Relaxed structures: Pmmn Cu3Sn(001) on Cmce Bi2TeO6(110)

2 cells of Cu3Sn(001) on 1 of Bi2TeO6(110), with [010] along [001]; the film is strained by +1.2% and −1.6% in the plane and +0.4% along its normal. The learned potential PET-MAD placed the film on the substrate, for up to three pairs of terminations. DFT then relaxed up to 6 Å on each side of the interface, with the rest of the substrate held and the rest of the film rigid, and the same atoms of each slab alone.

The interface (16 Bi, 36 Cu, 48 O, 12 Sn and 8 Te atoms), relaxed in r2SCAN+rVV10:
120
Lattice="5.3732 0 0 0 8.6704 0 0 0 48" pbc="T T F"
O 2.069 2.258 6.677
Bi 0.202 5.498 7.673
O 2.377 4.639 8.02
O 1.411 7.132 8.153
O 4.197 7.064 8.245
Te 2.682 2.768 8.295
O 4.456 3.376 8.914
Bi 5.365 0.052 9.007
O 3.104 1.069 9.002
O 1.537 2.81 9.848
Bi 2.726 6.433 9.763
O 0.316 5.338 9.96
Te 5.364 3.627 10.721
O 1.328 8.023 10.712
O 4.079 8.047 10.732
O 4.959 1.91 11.305
Bi 2.761 0.972 11.531
O 3.84 4.432 11.64
O 1.137 3.815 12.249
Bi 0.07 7.273 12.428
O 2.293 6.258 12.72
O 1.343 0.172 13.289
O 4.03 0.208 13.277
Te 2.687 4.525 13.283
O 3.08 2.793 13.846
Bi 5.321 1.828 14.16
O 4.03 5.36 14.421
O 1.343 4.52 14.694
Bi 2.635 8.051 14.956
O 0.393 7.087 15.269
O 1.343 1.001 15.839
O 4.03 1.037 15.827
Te 0 5.354 15.833
O 4.98 3.622 16.396
Bi 2.739 2.657 16.71
O 4.03 6.189 16.971
O 1.343 5.349 17.244
Bi 0.052 0.21 17.506
O 2.293 7.916 17.819
O 1.343 1.83 18.388
O 4.03 1.866 18.377
Te 2.687 6.183 18.382
O 3.08 4.451 18.946
Bi 5.321 3.486 19.259
O 4.03 7.018 19.521
O 1.343 6.178 19.794
Bi 2.635 1.039 20.055
O 0.393 0.074 20.369
O 1.343 2.659 20.938
O 4.03 2.695 20.926
Te 0 7.012 20.932
O 4.98 5.28 21.495
Bi 2.754 4.312 21.795
O 3.932 7.808 22.034
O 1.216 7.104 22.492
Bi 0.051 1.857 22.557
O 2.319 1.007 23.008
O 1.313 3.485 23.457
O 4.004 3.503 23.468
Te 2.7 7.877 23.538
O 3.025 6.077 24.156
Bi 5.317 5.078 24.367
O 4.233 8.651 24.609
Bi 2.583 2.573 25.065
O 1.588 8.112 25.231
O 0.34 1.947 25.672
O 1.359 4.247 26.017
O 4.043 4.193 26.059
Te 5.366 0.046 26.187
Bi 2.703 5.857 26.639
O 4.999 6.662 26.558
Sn 5.284 3.177 27.458
O 3.738 1.755 27.675
Cu 2.319 2.53 28.747
Sn 5.107 6.785 28.744
Cu 2.378 6.857 29.091
Cu 3.735 0.43 29.256
Cu 1.052 0.327 29.389
Cu 1.02 4.59 29.378
Cu 3.67 4.673 29.409
Cu 0.896 2.488 30.733
Cu 3.756 2.528 30.821
Cu 1.047 6.837 31.139
Cu 3.726 6.878 31.098
Cu 5.038 0.375 31.538
Cu 5.046 4.663 31.6
Sn 2.367 0.437 31.716
Sn 2.353 4.602 31.742
Sn 5.085 2.51 33.259
Sn 5.056 6.869 33.349
Cu 2.393 2.513 33.521
Cu 2.375 6.871 33.488
Cu 1.048 0.357 34.159
Cu 3.715 0.359 34.159
Cu 1.048 4.693 34.159
Cu 3.715 4.694 34.159
Cu 3.735 2.524 35.65
Cu 3.735 6.859 35.65
Cu 1.03 2.526 35.65
Cu 1.03 6.861 35.65
Cu 5.068 0.358 36.348
Cu 5.068 4.693 36.348
Sn 2.382 0.358 36.538
Sn 2.382 4.694 36.538
Sn 5.065 2.524 38.031
Sn 5.065 6.859 38.031
Cu 2.377 2.524 38.273
Cu 2.377 6.859 38.273
Cu 1.075 0.355 38.896
Cu 3.68 0.356 38.899
Cu 1.075 4.691 38.896
Cu 3.68 4.692 38.899
Cu 1.013 2.522 40.422
Cu 3.742 2.524 40.424
Cu 1.013 6.858 40.422
Cu 3.742 6.859 40.424
Cu 5.066 0.354 40.963
Cu 5.066 4.689 40.963
Sn 2.376 0.359 41.351
Sn 2.376 4.694 41.351

The strained slab of Pmmn Cu3Sn(001) alone (36 Cu and 12 Sn atoms), relaxed in r2SCAN+rVV10:
48
Lattice="5.3732 0 0 0 8.6704 0 0 0 25.92" pbc="T T F"
Sn 5.033 2.48 6.465
Sn 5.033 6.815 6.465
Cu 2.346 2.48 6.916
Cu 2.346 6.816 6.916
Cu 0.999 0.313 7.469
Cu 3.693 0.313 7.469
Cu 0.999 4.648 7.469
Cu 3.693 4.648 7.469
Cu 0.951 2.481 8.943
Cu 3.741 2.481 8.944
Cu 0.951 6.816 8.943
Cu 3.741 6.816 8.944
Cu 5.033 0.313 9.644
Cu 5.033 4.648 9.644
Sn 2.346 0.313 9.809
Sn 2.346 4.648 9.809
Sn 5.033 2.482 11.336
Sn 5.033 6.817 11.336
Cu 2.347 2.481 11.492
Cu 2.347 6.816 11.492
Cu 1.013 0.314 12.197
Cu 3.68 0.315 12.197
Cu 1.013 4.649 12.197
Cu 3.68 4.65 12.197
Cu 0.995 2.482 13.688
Cu 3.7 2.48 13.688
Cu 0.995 6.817 13.688
Cu 3.7 6.816 13.688
Cu 5.033 0.314 14.386
Cu 5.033 4.649 14.386
Sn 2.346 0.315 14.577
Sn 2.346 4.65 14.577
Sn 5.029 2.48 16.07
Sn 5.029 6.815 16.07
Cu 2.341 2.48 16.312
Cu 2.341 6.815 16.312
Cu 1.04 0.312 16.934
Cu 3.644 0.312 16.938
Cu 1.04 4.647 16.934
Cu 3.644 4.648 16.938
Cu 0.978 2.479 18.46
Cu 3.707 2.48 18.462
Cu 0.978 6.814 18.46
Cu 3.707 6.815 18.462
Cu 5.031 0.31 19.001
Cu 5.031 4.646 19.001
Sn 2.341 0.315 19.389
Sn 2.341 4.65 19.389

The interface (16 Bi, 36 Cu, 48 O, 12 Sn and 8 Te atoms), relaxed in r2SCAN+rVV10:
120
Lattice="5.3732 0 0 0 8.6704 0 0 0 48" pbc="T T F"
O 3.793 2.498 6.762
O 2.167 4.553 7.61
Bi 0.046 5.441 7.574
O 1.271 7.09 8.008
O 4.05 7.051 8.114
Te 2.697 2.815 8.177
Bi 5.258 0.024 8.859
O 2.835 1.089 8.924
O 0.895 2.756 9.13
O 3.68 3.693 9.552
Bi 2.614 6.435 9.644
O 0.282 5.318 9.796
Te 5.331 3.627 10.629
O 1.255 8.027 10.571
O 3.987 8.032 10.608
O 4.993 1.924 11.309
Bi 2.712 0.974 11.433
O 1.556 3.71 11.751
O 4.268 4.586 11.919
Bi 0.028 7.266 12.309
O 2.293 6.258 12.603
O 1.343 0.172 13.172
O 4.03 0.208 13.16
Te 2.687 4.525 13.166
O 3.08 2.793 13.729
Bi 5.321 1.828 14.043
O 4.03 5.36 14.304
O 1.343 4.52 14.577
Bi 2.635 8.051 14.839
O 0.393 7.087 15.152
O 1.343 1.001 15.722
O 4.03 1.037 15.71
Te 0 5.354 15.716
O 4.98 3.622 16.279
Bi 2.739 2.657 16.593
O 4.03 6.189 16.854
O 1.343 5.349 17.127
Bi 0.052 0.21 17.388
O 2.293 7.916 17.702
O 1.343 1.83 18.271
O 4.03 1.866 18.259
Te 2.687 6.183 18.265
O 3.08 4.451 18.829
Bi 5.321 3.486 19.142
O 4.03 7.018 19.404
O 1.343 6.178 19.677
Bi 2.635 1.039 19.938
O 0.393 0.074 20.252
O 1.343 2.659 20.821
O 4.03 2.695 20.809
Te 0 7.012 20.815
O 4.98 5.28 21.378
Bi 2.755 4.302 21.653
O 4.089 7.83 22.056
O 1.392 6.981 22.221
Bi 0.066 1.843 22.515
O 2.283 0.91 22.793
O 1.368 3.513 23.304
O 4.027 3.521 23.378
Te 2.668 7.846 23.404
O 3.052 6.098 24.036
Bi 0.004 5.031 24.305
O 3.85 8.648 24.694
O 1.227 7.778 24.812
O 0.475 1.773 24.944
Bi 2.583 2.652 24.976
O 1.452 4.29 25.872
Te 0.05 0.179 25.957
O 4.112 4.317 26.06
Bi 2.711 5.981 26.457
O 4.949 6.919 26.733
O 1.816 0.295 27.478
Sn 4.666 3.491 28.004
Cu 3.349 1.218 28.442
Cu 1.955 3.368 28.567
Cu 0.654 1.229 28.847
Sn 4.683 7.459 28.781
Cu 2.008 7.524 28.882
Cu 0.642 5.276 29.431
Cu 3.272 5.301 29.385
Cu 3.357 2.968 30.592
Cu 0.576 2.976 30.687
Cu 4.606 0.786 30.829
Cu 0.672 7.243 31.011
Cu 3.259 7.229 31.04
Sn 1.969 0.841 31.477
Cu 4.644 5.053 31.589
Sn 1.971 4.989 31.744
Sn 4.631 2.829 33.105
Sn 4.653 7.301 33.218
Cu 1.948 2.846 33.402
Cu 1.958 7.275 33.378
Cu 0.622 0.738 34.061
Cu 3.29 0.739 34.061
Cu 0.622 5.073 34.061
Cu 3.29 5.074 34.061
Cu 0.605 2.906 35.552
Cu 3.31 2.905 35.552
Cu 0.605 7.241 35.552
Cu 3.31 7.24 35.552
Cu 4.643 0.738 36.249
Cu 4.643 5.073 36.249
Sn 1.956 0.739 36.44
Sn 1.956 5.074 36.44
Sn 4.639 2.904 37.933
Sn 4.639 7.24 37.933
Cu 1.951 2.904 38.175
Cu 1.951 7.239 38.175
Cu 0.649 0.736 38.798
Cu 3.254 0.737 38.801
Cu 0.649 5.071 38.798
Cu 3.254 5.072 38.801
Cu 0.587 2.903 40.324
Cu 3.317 2.904 40.326
Cu 0.587 7.238 40.324
Cu 3.317 7.239 40.326
Cu 4.64 0.734 40.864
Cu 4.64 5.07 40.864
Sn 1.95 0.739 41.253
Sn 1.95 5.074 41.253

The interface (16 Bi, 36 Cu, 48 O, 12 Sn and 8 Te atoms), relaxed in r2SCAN+rVV10:
120
Lattice="5.3732 0 0 0 8.6704 0 0 0 50.4" pbc="T T F"
Bi 2.914 0.173 7.627
O 1.571 2.094 7.885
O 2.406 4.865 8.327
O 4.244 7.696 8.889
O 1.657 7.855 8.94
O 3.819 1.694 8.956
Te 2.622 3.209 9.044
Bi 0.133 0.385 10.106
O 4.121 4.002 10.123
Bi 2.858 6.626 10.344
O 1.512 2.92 10.552
O 0.572 5.553 11.252
Te 0.01 3.819 11.644
O 4.089 8.128 11.573
O 1.45 8.027 11.667
O 4.94 2.044 12.068
Bi 2.771 0.984 12.665
O 4.006 4.577 12.785
O 1.297 3.638 13.137
Bi 0.18 7.133 13.232
O 2.293 6.258 13.679
O 1.343 0.172 14.248
O 4.03 0.208 14.237
Te 2.687 4.525 14.242
O 3.08 2.793 14.806
Bi 5.321 1.828 15.119
O 4.03 5.36 15.381
O 1.343 4.52 15.654
Bi 2.635 8.051 15.915
O 0.393 7.087 16.229
O 1.343 1.001 16.798
O 4.03 1.037 16.786
Te 0 5.354 16.792
O 4.98 3.622 17.355
Bi 2.739 2.657 17.669
O 4.03 6.189 17.93
O 1.343 5.349 18.203
Bi 0.052 0.21 18.465
O 2.293 7.916 18.779
O 1.343 1.83 19.348
O 4.03 1.866 19.336
Te 2.687 6.183 19.342
O 3.08 4.451 19.905
Bi 5.321 3.486 20.219
O 4.03 7.018 20.48
O 1.343 6.178 20.753
Bi 2.635 1.039 21.014
O 0.393 0.074 21.328
O 1.343 2.659 21.897
O 4.03 2.695 21.886
Te 0 7.012 21.891
O 4.98 5.28 22.455
Bi 2.782 4.354 22.767
O 3.936 7.858 22.942
O 1.243 7.042 23.393
Bi 0.113 1.849 23.516
O 2.334 0.882 24.019
O 4.094 3.532 24.339
O 1.365 3.484 24.545
Te 2.708 7.765 24.494
O 3.189 5.957 24.766
Bi 5.312 5.128 25.229
O 4.312 8.424 25.473
O 1.597 7.692 26.044
Bi 2.808 2.642 26.089
O 0.63 1.508 26.67
O 4.439 4.079 26.872
Te 5.306 8.48 27.118
O 1.893 3.998 27.651
O 3.783 0.904 27.922
Bi 0.117 3.006 28.423
O 4.33 6.158 29.192
Sn 2.752 4.898 29.498
Sn 2.956 0.733 29.873
Cu 0.295 5.218 30.293
Cu 0.391 0.715 30.372
Cu 4.321 7.316 30.803
Cu 4.159 3.029 30.91
Cu 1.708 7.24 30.86
Cu 1.661 2.861 30.958
Cu 4.24 0.755 32.267
Cu 1.706 5.06 32.292
Cu 4.253 5.093 32.35
Cu 1.619 0.73 32.545
Cu 2.982 7.238 33.048
Sn 0.252 2.923 33.192
Cu 2.942 2.895 33.159
Sn 0.283 7.208 33.159
Sn 2.97 5.074 34.738
Sn 3.031 0.709 34.76
Cu 0.323 0.712 34.928
Cu 0.289 5.065 34.925
Cu 1.638 2.888 35.598
Cu 4.344 2.887 35.598
Cu 1.638 7.223 35.598
Cu 4.344 7.222 35.598
Cu 1.658 0.718 37.089
Cu 4.326 0.72 37.089
Cu 1.658 5.053 37.089
Cu 4.326 5.055 37.089
Cu 2.991 2.887 37.787
Cu 2.991 7.222 37.787
Sn 0.304 2.887 37.977
Sn 0.304 7.223 37.977
Sn 2.987 0.718 39.47
Sn 2.987 5.053 39.47
Cu 0.299 0.718 39.712
Cu 0.299 5.053 39.712
Cu 1.602 2.885 40.338
Cu 4.371 2.885 40.335
Cu 1.602 7.221 40.338
Cu 4.371 7.22 40.335
Cu 1.665 0.717 41.863
Cu 4.309 0.716 41.861
Cu 1.665 5.053 41.863
Cu 4.309 5.052 41.861
Cu 2.988 2.883 42.402
Cu 2.988 7.218 42.402
Sn 0.299 2.888 42.79
Sn 0.299 7.223 42.79
